Relaxed crystal structures

CaCoAs2O7 (P21/c), relaxed in r2SCAN+U:
{"group": "P2_1/c", "cell": {"a": 7.372, "b": 8.98, "c": 9.332, "beta": 111.06}, "sites": [["Ca", "4e", 0.2424, 0.0637, 0.0541], ["Co", "4e", 0.3024, 0.0504, 0.6908], ["As", "4e", 0.0847, 0.7361, 0.7735], ["As", "4e", 0.4902, 0.7013, 0.0512], ["O", "4e", 0.0767, 0.6368, 0.6201], ["O", "4e", 0.1244, 0.2311, 0.6954], ["O", "4e", 0.1649, 0.5874, 0.2882], ["O", "4e", 0.2562, 0.6439, 0.9343], ["O", "4e", 0.3515, 0.1884, 0.5388], ["O", "4e", 0.4772, 0.0856, 0.3021], ["O", "4e", 0.4965, 0.6184, 0.5981]]}

Co8O9 (P3m1), relaxed in r2SCAN+U:
{"group": "P3m1", "cell": {"a": 6.49, "c": 5.298}, "sites": [["Co", "1a", 0, 0, 0], ["Co", "1b", "1/3", "2/3", 0.4549], ["Co", "3d", 0.5005, 0.4995, 0.9524], ["Co", "3d", 0.827, 0.173, 0.477], ["O", "1a", 0, 0, 0.3782], ["O", "1b", "1/3", "2/3", 0.8287], ["O", "1c", "2/3", "1/3", 0.5778], ["O", "3d", 0.4928, 0.5072, 0.3247], ["O", "3d", 0.8416, 0.1584, 0.8583]]}

CaCo3As8O16 (P2), relaxed in r2SCAN+U:
{"group": "P2", "cell": {"a": 8.467, "b": 5.718, "c": 8.601, "beta": 90.13}, "sites": [["Ca", "1a", 0, 0, 0], ["Co", "1a", 0, 0.5007, 0], ["Co", "1d", 0.5, 0.0032, 0.5], ["Co", "1d", 0.5, 0.4974, 0.5], ["As", "2e", 0.1797, 0.255, 0.6884], ["As", "2e", 0.1933, 0.7487, 0.3288], ["As", "2e", 0.317, 0.7444, 0.8201], ["As", "2e", 0.3328, 0.2515, 0.1938], ["O", "2e", 0.116, 0.7335, 0.8534], ["O", "2e", 0.1493, 0.266, 0.8865], ["O", "2e", 0.1879, 0.5002, 0.1849], ["O", "2e", 0.1942, 0.0001, 0.1918], ["O", "2e", 0.3188, 0.0005, 0.6838], ["O", "2e", 0.3248, 0.4991, 0.6777], ["O", "2e", 0.3641, 0.2512, 0.3929], ["O", "2e", 0.3935, 0.7493, 0.3667]]}

Ca2Co2O5 (Pnma), relaxed in r2SCAN+U:
{"group": "Pnma", "cell": {"a": 5.236, "b": 14.937, "c": 5.468}, "sites": [["Ca", "8d", 0.4903, 0.1082, 0.0204], ["Co", "4a", 0, 0, 0], ["Co", "4c", 0.9549, 0.25, 0.9418], ["O", "8d", 0.2554, 0.9862, 0.2443], ["O", "8d", 0.0195, 0.1399, 0.0624], ["O", "4c", 0.5864, 0.25, 0.8878]]}

Co3As2O6 (Pbam), relaxed in r2SCAN+U:
{"group": "Pbam", "cell": {"a": 6.152, "b": 14.458, "c": 7.881}, "sites": [["Co", "4f", 0.5, 0, 0.6851], ["Co", "8i", 0.5659, 0.2232, 0.7859], ["As", "4h", 0.9085, 0.1257, 0.5], ["As", "4g", 0.2309, 0.0982, 0], ["O", "4h", 0.6622, 0.0628, 0.5], ["O", "4g", 0.1735, 0.2191, 0], ["O", "8i", 0.8459, 0.2001, 0.6734], ["O", "8i", 0.4177, 0.1038, 0.8279]]}

CaCo3As8O16 (P2/m), relaxed in r2SCAN+U:
{"group": "P2/m", "cell": {"a": 12.047, "b": 5.723, "c": 12.115, "beta": 90.71}, "sites": [["Ca", "2i", 0, 0.2494, 0], ["Co", "2j", 0.5, 0.2471, 0], ["Co", "2k", 0, 0.2526, 0.5], ["Co", "2l", 0.5, 0.2478, 0.5], ["As", "2m", 0.0689, 0, 0.7464], ["As", "2m", 0.241, 0, 0.4352], ["As", "2m", 0.2671, 0, 0.0719], ["As", "2m", 0.4322, 0, 0.7387], ["As", "2n", 0.0653, 0.5, 0.2552], ["As", "2n", 0.2431, 0.5, 0.57], ["As", "2n", 0.2648, 0.5, 0.9328], ["As", "2n", 0.4314, 0.5, 0.2593], ["O", "2m", 0.0168, 0, 0.1413], ["O", "2m", 0.1233, 0, 0.5152], ["O", "2m", 0.3814, 0, 0.9869], ["O", "2m", 0.4861, 0, 0.3785], ["O", "2n", 0.0189, 0.5, 0.8602], ["O", "2n", 0.1244, 0.5, 0.4875], ["O", "2n", 0.3832, 0.5, 0.014], ["O", "2n", 0.4886, 0.5, 0.6209], ["O", "4o", 0.0024, 0.251, 0.6728], ["O", "4o", 0.1948, 0.2499, 0.003], ["O", "4o", 0.3157, 0.2495, 0.503], ["O", "4o", 0.4995, 0.2491, 0.1875]]}

CaCo3As8O16 (P2/m), relaxed in r2SCAN:
{"group": "P2/m", "cell": {"a": 12.031, "b": 5.691, "c": 12.097, "beta": 90.7}, "sites": [["Ca", "2i", 0, 0.2493, 0], ["Co", "2j", 0.5, 0.246, 0], ["Co", "2k", 0, 0.2541, 0.5], ["Co", "2l", 0.5, 0.2467, 0.5], ["As", "2m", 0.0689, 0, 0.746], ["As", "2m", 0.241, 0, 0.4351], ["As", "2m", 0.2672, 0, 0.0729], ["As", "2m", 0.4315, 0, 0.7388], ["As", "2n", 0.0654, 0.5, 0.2553], ["As", "2n", 0.2435, 0.5, 0.5708], ["As", "2n", 0.2652, 0.5, 0.9323], ["As", "2n", 0.4309, 0.5, 0.2594], ["O", "2m", 0.0176, 0, 0.1419], ["O", "2m", 0.1227, 0, 0.515], ["O", "2m", 0.3818, 0, 0.9873], ["O", "2m", 0.4863, 0, 0.3788], ["O", "2n", 0.0199, 0.5, 0.8597], ["O", "2n", 0.1244, 0.5, 0.4879], ["O", "2n", 0.3839, 0.5, 0.0136], ["O", "2n", 0.4891, 0.5, 0.6203], ["O", "4o", 0.0022, 0.2511, 0.6719], ["O", "4o", 0.1949, 0.2499, 0.0033], ["O", "4o", 0.3162, 0.2494, 0.5033], ["O", "4o", 0.4996, 0.2491, 0.1872]]}
